Relaxed structures: Pbcn Mo2C(101) on I4/mcm RbN3(100)

1 cell of Mo2C(101) on 1 of RbN3(100), with [010] along [010]; the film is strained by +4.7% and +3.5% in the plane and −2.9% along its normal. The learned potential PET-MAD placed the film on the substrate, for up to three pairs of terminations. DFT then relaxed up to 6 Å on each side of the interface, with the rest of the substrate held and the rest of the film rigid, and the same atoms of each slab alone.

The interface (14 C, 28 Mo, 36 N and 12 Rb atoms), relaxed in r2SCAN+rVV10:
90
Lattice="6.255 0 0 0 7.3573 0 0 0 43.2" pbc="T T F"
N 5.297 3.659 6.748
N 0.954 7.335 6.736
Rb 3.122 1.826 7.47
N 6.219 3.665 7.464
Rb 3.135 5.509 7.473
N 0.042 7.346 7.463
N 5.373 0.001 8.204
N 0.895 3.672 8.195
N 3.942 3.668 9.756
N 2.312 7.345 9.757
Rb 0 1.836 10.55
Rb 6.253 5.514 10.547
N 3.116 3.674 10.593
N 3.139 7.35 10.593
N 3.964 0 11.429
N 2.291 3.679 11.429
N 0.836 0 12.884
N 5.419 3.679 12.884
N 0 0 13.72
Rb 3.127 1.839 13.72
N 0 3.679 13.72
Rb 3.127 5.518 13.72
N 5.419 0 14.557
N 0.836 3.679 14.557
N 2.291 0 16.011
N 3.964 3.679 16.011
N 3.127 0 16.848
Rb 0 1.839 16.848
N 3.127 3.679 16.848
Rb 0 5.518 16.848
N 3.964 0 17.684
N 2.291 3.679 17.684
N 5.376 3.687 19.131
N 0.86 0.005 19.158
N 0.02 0.038 19.983
N 6.217 3.606 19.951
Rb 3.13 5.512 20.007
Rb 3.143 1.865 20.06
N 5.437 0.068 20.809
N 0.802 3.527 20.771
N 2.351 0.039 22.29
N 3.744 3.797 22.543
Rb 0.162 5.46 22.864
N 3.227 7.27 23.068
Rb 0.028 1.857 23.333
N 3.5 3.912 23.693
N 4.111 7.138 23.834
N 3.279 4.046 24.846
C 0.074 5.508 25.805
Mo 4.737 6.862 25.873
C 1.538 1.811 26.048
Mo 1.448 7.11 26.216
Mo 1.379 3.869 26.386
Mo 4.829 4.126 26.522
Mo 6.091 1.752 27.364
Mo 3.054 1.715 27.527
C 4.593 0.167 27.734
C 3.035 3.835 27.714
Mo 3.042 5.99 27.964
Mo 6.202 6.044 28.03
Mo 4.658 3.647 29.119
Mo 1.496 3.735 29.173
C 6.211 2.174 29.39
C 1.542 5.859 29.468
Mo 1.515 0.659 29.694
Mo 4.678 0.695 29.733
Mo 6.184 5.691 30.839
Mo 3.074 5.744 30.894
C 3.055 0.524 31.136
C 4.625 4.208 31.138
Mo 3.072 2.665 31.374
Mo 6.182 2.729 31.431
Mo 4.646 0.332 32.543
Mo 1.526 0.379 32.578
C 1.54 2.548 32.782
C 6.215 6.255 32.855
Mo 1.472 4.68 33.085
Mo 4.657 4.78 33.127
Mo 6.231 2.367 34.222
Mo 2.997 2.392 34.324
C 4.593 0.88 34.542
C 3.046 4.555 34.547
Mo 3.064 6.682 34.752
Mo 6.108 6.679 34.874
Mo 4.81 4.232 35.69
Mo 1.383 4.523 35.819
C 1.537 6.615 36.133
Mo 1.471 1.354 36.155
Mo 4.752 1.627 36.349
C 0.096 2.955 36.446

The slab of I4/mcm RbN3(100) alone (36 N and 12 Rb atoms), relaxed in r2SCAN+rVV10:
48
Lattice="6.255 0 0 0 7.3573 0 0 0 30.24" pbc="T T F"
N 5.297 3.659 6.581
N 0.954 7.335 6.568
Rb 3.122 1.826 7.302
N 6.219 3.665 7.297
Rb 3.135 5.509 7.305
N 0.042 7.346 7.296
N 5.373 0.001 8.037
N 0.895 3.672 8.028
N 3.942 3.668 9.588
N 2.312 7.345 9.589
Rb 0 1.836 10.382
N 3.116 3.674 10.425
Rb 6.253 5.514 10.379
N 3.139 7.35 10.425
N 3.964 0 11.261
N 2.291 3.679 11.261
N 0.836 0 12.716
N 5.419 3.679 12.716
N 0 0 13.552
Rb 3.127 1.839 13.552
N 0 3.679 13.552
Rb 3.127 5.518 13.552
N 5.419 0 14.389
N 0.836 3.679 14.389
N 2.291 0 15.844
N 3.964 3.679 15.844
N 3.127 0 16.68
Rb 0 1.839 16.68
N 3.127 3.679 16.68
Rb 0 5.518 16.68
N 3.964 0 17.516
N 2.291 3.679 17.516
N 0.852 0 18.97
N 5.401 3.677 18.971
N 0.016 0 19.798
N 6.237 3.678 19.798
Rb 3.126 1.839 19.855
Rb 3.126 5.518 19.855
N 5.436 0 20.629
N 0.818 3.678 20.628
N 4.003 3.678 22.207
N 2.25 7.356 22.208
Rb 0 1.839 22.894
N 3.072 3.678 22.942
Rb 6.253 5.517 22.895
N 3.182 7.356 22.943
N 4.101 0 23.664
N 2.153 3.679 23.664

The strained slab of Pbcn Mo2C(101) alone (14 C and 28 Mo atoms), relaxed in r2SCAN+rVV10:
42
Lattice="6.255 0 0 0 7.3573 0 0 0 24" pbc="T T F"
C 0.131 5.425 6.666
Mo 4.739 6.721 6.784
C 1.561 1.766 6.972
Mo 1.495 7.031 6.997
Mo 1.386 3.826 7.288
Mo 4.837 4.128 7.441
Mo 3.084 1.71 8.348
Mo 6.111 1.692 8.254
C 4.613 0.137 8.587
C 3.041 3.837 8.561
Mo 3.012 5.997 8.807
Mo 6.249 6.021 8.879
Mo 4.659 3.626 9.986
Mo 1.513 3.698 10.034
C 6.201 2.151 10.256
C 1.548 5.827 10.347
Mo 1.514 0.626 10.57
Mo 4.677 0.651 10.593
Mo 6.185 5.665 11.704
Mo 3.075 5.718 11.759
C 3.056 0.498 12.001
C 4.626 4.181 12.003
Mo 3.073 2.639 12.239
Mo 6.183 2.702 12.297
Mo 4.646 0.306 13.408
Mo 1.526 0.352 13.443
C 1.54 2.522 13.647
C 6.216 6.229 13.72
Mo 1.472 4.653 13.95
Mo 4.657 4.753 13.992
Mo 6.231 2.34 15.087
Mo 2.998 2.365 15.189
C 4.593 0.853 15.407
C 3.046 4.528 15.412
Mo 3.065 6.656 15.617
Mo 6.108 6.652 15.739
Mo 4.81 4.205 16.555
Mo 1.383 4.496 16.684
Mo 1.472 1.328 17.02
C 1.538 6.588 16.998
Mo 4.752 1.601 17.214
C 0.096 2.928 17.311

The interface (14 C, 28 Mo, 36 N and 12 Rb atoms), relaxed in r2SCAN+rVV10:
90
Lattice="6.255 0 0 0 7.3573 0 0 0 44.8" pbc="T T F"
N 5.297 3.659 7.311
N 0.954 7.335 7.298
Rb 3.122 1.826 8.033
N 6.219 3.665 8.027
Rb 3.135 5.509 8.036
N 0.042 7.346 8.026
N 5.373 0.001 8.767
N 0.895 3.672 8.758
N 3.942 3.668 10.319
N 2.312 7.345 10.32
Rb 0 1.836 11.112
Rb 6.253 5.514 11.11
N 3.116 3.674 11.155
N 3.139 7.35 11.156
N 3.964 0 11.992
N 2.291 3.679 11.992
N 0.836 0 13.447
N 5.419 3.679 13.447
N 0 0 14.283
Rb 3.127 1.839 14.283
N 0 3.679 14.283
Rb 3.127 5.518 14.283
N 5.419 0 15.119
N 0.836 3.679 15.119
N 2.291 0 16.574
N 3.964 3.679 16.574
N 3.127 0 17.41
Rb 0 1.839 17.41
N 3.127 3.679 17.41
Rb 0 5.518 17.41
N 3.964 0 18.247
N 2.291 3.679 18.247
N 0.863 0.011 19.717
N 5.389 3.676 19.714
N 6.238 3.736 20.53
N 0.014 7.287 20.529
Rb 3.127 1.839 20.573
Rb 3.115 5.524 20.624
N 0.828 3.793 21.346
N 5.421 7.208 21.341
N 3.903 3.678 22.943
N 2.453 0.039 23.05
Rb 6.208 1.811 23.392
N 3.023 3.536 23.714
N 3.233 0.182 23.922
Rb 6.164 5.511 23.852
N 2.123 3.378 24.448
N 4.026 0.328 24.78
C 0.129 1.952 26.276
Mo 1.491 3.505 26.535
C 1.543 5.617 26.482
Mo 4.899 0.625 26.746
Mo 1.386 0.307 26.864
Mo 6.052 5.589 27.75
C 4.551 4.083 27.928
Mo 3.07 5.584 27.896
C 3.104 0.398 27.96
Mo 3.085 2.56 28.25
Mo 5.994 2.624 28.293
Mo 4.583 0.141 29.426
Mo 1.497 0.209 29.493
C 1.492 2.341 29.713
C 6.189 6.026 29.715
Mo 1.504 4.471 29.945
Mo 4.661 4.55 30.06
Mo 6.138 2.173 31.086
Mo 3.017 2.23 31.186
C 4.582 0.697 31.426
C 3.012 4.371 31.423
Mo 3.029 6.512 31.661
Mo 6.139 6.575 31.719
Mo 4.597 4.166 32.825
Mo 1.464 4.242 32.853
C 6.172 2.706 33.075
C 1.498 6.41 33.099
Mo 1.478 1.201 33.402
Mo 4.595 1.27 33.436
Mo 6.152 6.248 34.495
Mo 2.927 6.282 34.652
C 4.511 4.776 34.784
C 3.036 1.089 34.92
Mo 6.14 3.281 35.049
Mo 2.948 3.224 35.177
Mo 4.795 0.855 36.13
Mo 1.31 0.962 36.128
Mo 1.395 5.231 36.488
C 1.465 3.042 36.669
Mo 4.79 5.223 36.685
C 6.207 6.743 36.698
Mo 5.86 2.928 37.461

The strained slab of Pbcn Mo2C(101) alone (14 C and 28 Mo atoms), relaxed in r2SCAN+rVV10:
42
Lattice="6.255 0 0 0 7.3573 0 0 0 25.6" pbc="T T F"
C 0.142 1.834 7.178
C 1.528 5.577 7.408
Mo 1.413 3.47 7.489
Mo 1.448 0.28 7.708
Mo 4.849 0.637 7.798
Mo 6.054 5.599 8.678
Mo 3.065 5.569 8.796
C 3.047 0.393 8.925
C 4.556 4.084 8.889
Mo 3.078 2.568 9.171
Mo 6.058 2.637 9.159
Mo 4.586 0.139 10.353
Mo 1.502 0.225 10.419
C 1.481 2.363 10.645
C 6.181 6.044 10.647
Mo 1.472 4.485 10.906
Mo 4.649 4.556 10.994
Mo 6.118 2.194 12.028
Mo 3.005 2.247 12.128
C 4.565 0.708 12.361
C 2.995 4.381 12.358
Mo 3.013 6.522 12.596
Mo 6.122 6.586 12.654
Mo 4.58 4.177 13.76
Mo 1.447 4.253 13.788
C 6.156 2.716 14.011
C 1.481 6.421 14.034
Mo 1.461 1.212 14.337
Mo 4.579 1.281 14.371
Mo 6.135 6.258 15.43
Mo 2.91 6.293 15.587
C 4.495 4.787 15.719
C 3.019 1.1 15.855
Mo 6.123 3.292 15.984
Mo 2.931 3.235 16.112
Mo 4.779 0.865 17.065
Mo 1.293 0.973 17.063
Mo 1.378 5.241 17.423
C 1.449 3.053 17.604
Mo 4.774 5.233 17.62
C 6.191 6.754 17.633
Mo 5.844 2.939 18.396

The interface (14 C, 28 Mo, 36 N and 12 Rb atoms), relaxed in r2SCAN+rVV10:
90
Lattice="6.255 0 0 0 7.3573 0 0 0 43.2" pbc="T T F"
N 5.297 3.659 6.577
N 0.954 7.335 6.564
Rb 3.122 1.826 7.298
N 6.219 3.665 7.293
Rb 3.135 5.509 7.301
N 0.042 7.346 7.292
N 5.373 0.001 8.033
N 0.895 3.672 8.024
N 3.942 3.668 9.584
N 2.312 7.345 9.585
Rb 0 1.836 10.378
N 3.116 3.674 10.421
Rb 6.253 5.514 10.375
N 3.139 7.35 10.421
N 3.964 0 11.257
N 2.291 3.679 11.257
N 0.836 0 12.712
N 5.419 3.679 12.712
N 0 0 13.548
Rb 3.127 1.839 13.548
N 0 3.679 13.548
Rb 3.127 5.518 13.548
N 5.419 0 14.385
N 0.836 3.679 14.385
N 2.291 0 15.839
N 3.964 3.679 15.839
N 3.127 0 16.676
Rb 0 1.839 16.676
N 3.127 3.679 16.676
Rb 0 5.518 16.676
N 3.964 0 17.512
N 2.291 3.679 17.512
N 0.838 7.347 18.941
N 5.467 3.687 19.033
Rb 3.128 1.856 19.751
Rb 3.139 5.509 19.783
N 0.006 7.348 19.774
N 0.023 3.678 19.887
N 5.433 7.346 20.607
N 0.835 3.668 20.739
N 2.201 0.117 21.912
N 3.922 3.568 22.129
N 3.07 7.147 22.629
N 3.221 3.858 23.013
Rb 6.164 1.7 23.108
Rb 0.153 5.494 23.082
N 3.939 6.826 23.36
N 2.526 4.181 23.929
Mo 3.452 5.829 25.282
C 3.961 2.026 26.007
Mo 2.431 3.459 26.063
C 5.374 5.675 26.094
Mo 5.418 3.516 26.321
Mo 2.593 0.493 26.631
Mo 5.253 0.413 26.67
Mo 0.801 5.561 27.46
Mo 3.919 5.433 27.748
C 0.776 0.302 27.855
C 2.297 3.952 28.001
Mo 0.717 2.441 28.119
Mo 3.921 2.52 28.249
Mo 2.311 0.122 29.343
Mo 5.493 0.188 29.38
C 5.516 2.326 29.679
C 3.895 6.053 29.702
Mo 2.358 4.535 29.962
Mo 5.417 4.457 29.964
Mo 0.771 2.206 31.124
Mo 3.881 2.153 31.069
C 2.322 0.67 31.368
C 0.751 4.344 31.366
Mo 0.769 6.484 31.603
Mo 3.879 6.548 31.661
Mo 2.36 4.153 32.726
Mo 5.529 4.237 32.862
C 3.95 2.725 33.056
C 5.47 6.391 33.059
Mo 2.358 1.248 33.342
Mo 5.452 1.152 33.314
Mo 3.797 6.092 34.493
Mo 0.814 6.178 34.506
C 0.812 1.004 34.769
C 2.299 4.655 34.838
Mo 0.839 3.185 34.925
Mo 3.799 3.135 35.044
Mo 2.621 0.737 35.895
Mo 5.466 1.091 36.024
Mo 5.415 5.252 36.244
C 5.53 3.162 36.313
C 4.138 6.86 36.51

The strained slab of Pbcn Mo2C(101) alone (14 C and 28 Mo atoms), relaxed in r2SCAN+rVV10:
42
Lattice="6.255 0 0 0 7.3573 0 0 0 25.6" pbc="T T F"
Mo 3.515 5.75 7.172
C 3.997 1.993 7.896
Mo 2.542 3.491 7.972
C 5.412 5.666 7.979
Mo 5.431 3.495 8.204
Mo 5.293 0.415 8.538
Mo 2.615 0.504 8.561
Mo 0.75 5.525 9.413
Mo 3.875 5.476 9.589
C 0.801 0.282 9.749
C 2.309 3.951 9.881
Mo 0.729 2.434 10.008
Mo 3.933 2.508 10.144
Mo 2.349 0.115 11.219
Mo 5.512 0.174 11.26
C 5.535 2.318 11.558
C 3.929 6.031 11.589
Mo 2.38 4.545 11.848
Mo 5.48 4.467 11.82
Mo 0.796 2.204 13.009
Mo 3.906 2.151 12.953
C 2.347 0.667 13.253
C 0.777 4.341 13.251
Mo 0.794 6.482 13.488
Mo 3.904 6.545 13.546
Mo 2.385 4.151 14.611
Mo 5.554 4.234 14.747
C 3.976 2.723 14.941
C 5.495 6.388 14.944
Mo 5.477 1.149 15.199
Mo 2.383 1.246 15.227
Mo 3.822 6.09 16.378
Mo 0.839 6.175 16.391
C 0.837 1.002 16.654
C 2.324 4.653 16.723
Mo 0.865 3.183 16.81
Mo 3.824 3.132 16.929
Mo 2.646 0.734 17.78
Mo 5.491 1.089 17.909
Mo 5.44 5.25 18.129
C 5.556 3.16 18.198
C 4.164 6.858 18.395
